Relaxed crystal structures

CuGeO3 (P21/c), relaxed in r2SCAN:
{"group": "P2_1/c", "cell": {"a": 4.856, "b": 6.756, "c": 6.237, "beta": 93.56}, "sites": [["Cu", "2a", 0, 0, 0], ["Cu", "2c", 0, 0, 0.5], ["Ge", "4e", 0.4966, 0.2026, 0.253], ["O", "4e", 0.151, 0.1155, 0.2536], ["O", "4e", 0.3279, 0.6976, 0.5008], ["O", "4e", 0.343, 0.0447, 0.6841]]}

Cu2Mn2GeS5 (C2), relaxed in r2SCAN:
{"group": "C2", "cell": {"a": 11.864, "b": 5.396, "c": 8.46, "beta": 134.32}, "sites": [["Ge", "2a", 0, 0, 0], ["Mn", "4c", 0.1966, -0.0008, 0.6008], ["Cu", "4c", 0.3974, -0.0201, 0.1943], ["S", "2b", 0, 0.2606, 0.5], ["S", "4c", 0.1975, 0.2276, 0.095], ["S", "4c", 0.0859, 0.7492, 0.2811]]}

Cu2GeO4 (C2/m), relaxed in r2SCAN:
{"group": "C2/m", "cell": {"a": 7.853, "b": 8.023, "c": 2.956, "beta": 126.91}, "sites": [["Ge", "2a", 0, 0, 0], ["Cu", "4e", 0.25, 0.25, 0], ["O", "4g", 0, 0.2279, 0], ["O", "4i", 0.2044, 0, 0.8498]]}

Cu2Mn2GeTe4 (Fmm2), relaxed in r2SCAN:
{"group": "Fmm2", "cell": {"a": 8.589, "b": 9.742, "c": 11.793}, "sites": [["Cu", "4a", 0, 0, 0], ["Cu", "4a", 0, 0, 0.2239], ["Mn", "8b", 0.25, 0.25, 0.2367], ["Ge", "4a", 0, 0, 0.4886], ["Te", "8c", 0, 0.2319, 0.0991], ["Te", "8d", 0.2356, 0, 0.8486]]}

CuZnGeO4 (Pccm), relaxed in r2SCAN:
{"group": "Pccm", "cell": {"a": 3.914, "b": 4.707, "c": 9.642}, "sites": [["Cu", "2a", 0, 0, 0], ["Ge", "2f", 0.5, 0, 0.25], ["Zn", "2g", 0, 0.5, 0.25], ["O", "8r", 0.2521, 0.2173, 0.1405]]}

CuBeGeO4 (Pccm), relaxed in r2SCAN:
{"group": "Pccm", "cell": {"a": 4.128, "b": 3.819, "c": 9.367}, "sites": [["Cu", "2a", 0, 0, 0], ["Ge", "2f", 0.5, 0, 0.25], ["Be", "2g", 0, 0.5, 0.25], ["O", "8r", 0.2336, 0.2596, 0.1473]]}

CuFe2Ge2N5 (C2), relaxed in r2SCAN:
{"group": "C2", "cell": {"a": 10.194, "b": 4.48, "c": 7.119, "beta": 136.57}, "sites": [["Cu", "2a", 0, 0, 0], ["Fe", "4c", 0.2034, 0.0021, 0.5943], ["Ge", "4c", 0.3966, 0.0068, 0.1975], ["N", "2b", 0, 0.2703, 0.5], ["N", "4c", 0.2094, 0.2627, 0.0957], ["N", "4c", 0.0954, 0.7278, 0.3062]]}

Li2Cu2GeO5 (C2), relaxed in r2SCAN:
{"group": "C2", "cell": {"a": 8.479, "b": 4.928, "c": 5.777, "beta": 118.5}, "sites": [["Ge", "2a", 0, 0, 0], ["Cu", "4c", 0.5993, 0.9933, 0.7774], ["Li", "4c", 0.2023, 0.9765, 0.6104], ["O", "2b", 0, 0.732, 0.5], ["O", "4c", 0.0837, 0.2079, 0.2832], ["O", "4c", 0.8188, 0.7767, 0.9432]]}

CuFeGe2N4 (Pc), relaxed in HSE06:
{"group": "Pn", "cell": {"a": 5.195, "b": 5.401, "c": 6.436, "beta": 90.05}, "sites": [["Fe", "2a", 0, 0.8315, 0.625], ["Cu", "2a", 0.0086, 0.3346, 0.8712], ["Ge", "2a", 0.0003, 0.8284, 0.1232], ["Ge", "2a", -0.0011, 0.3258, 0.3728], ["N", "2a", 0.3577, 0.8301, 0.102], ["N", "2a", 0.3557, 0.3018, 0.3841], ["N", "2a", 0.3794, 0.8481, 0.6436], ["N", "2a", 0.406, 0.3449, 0.8619]]}
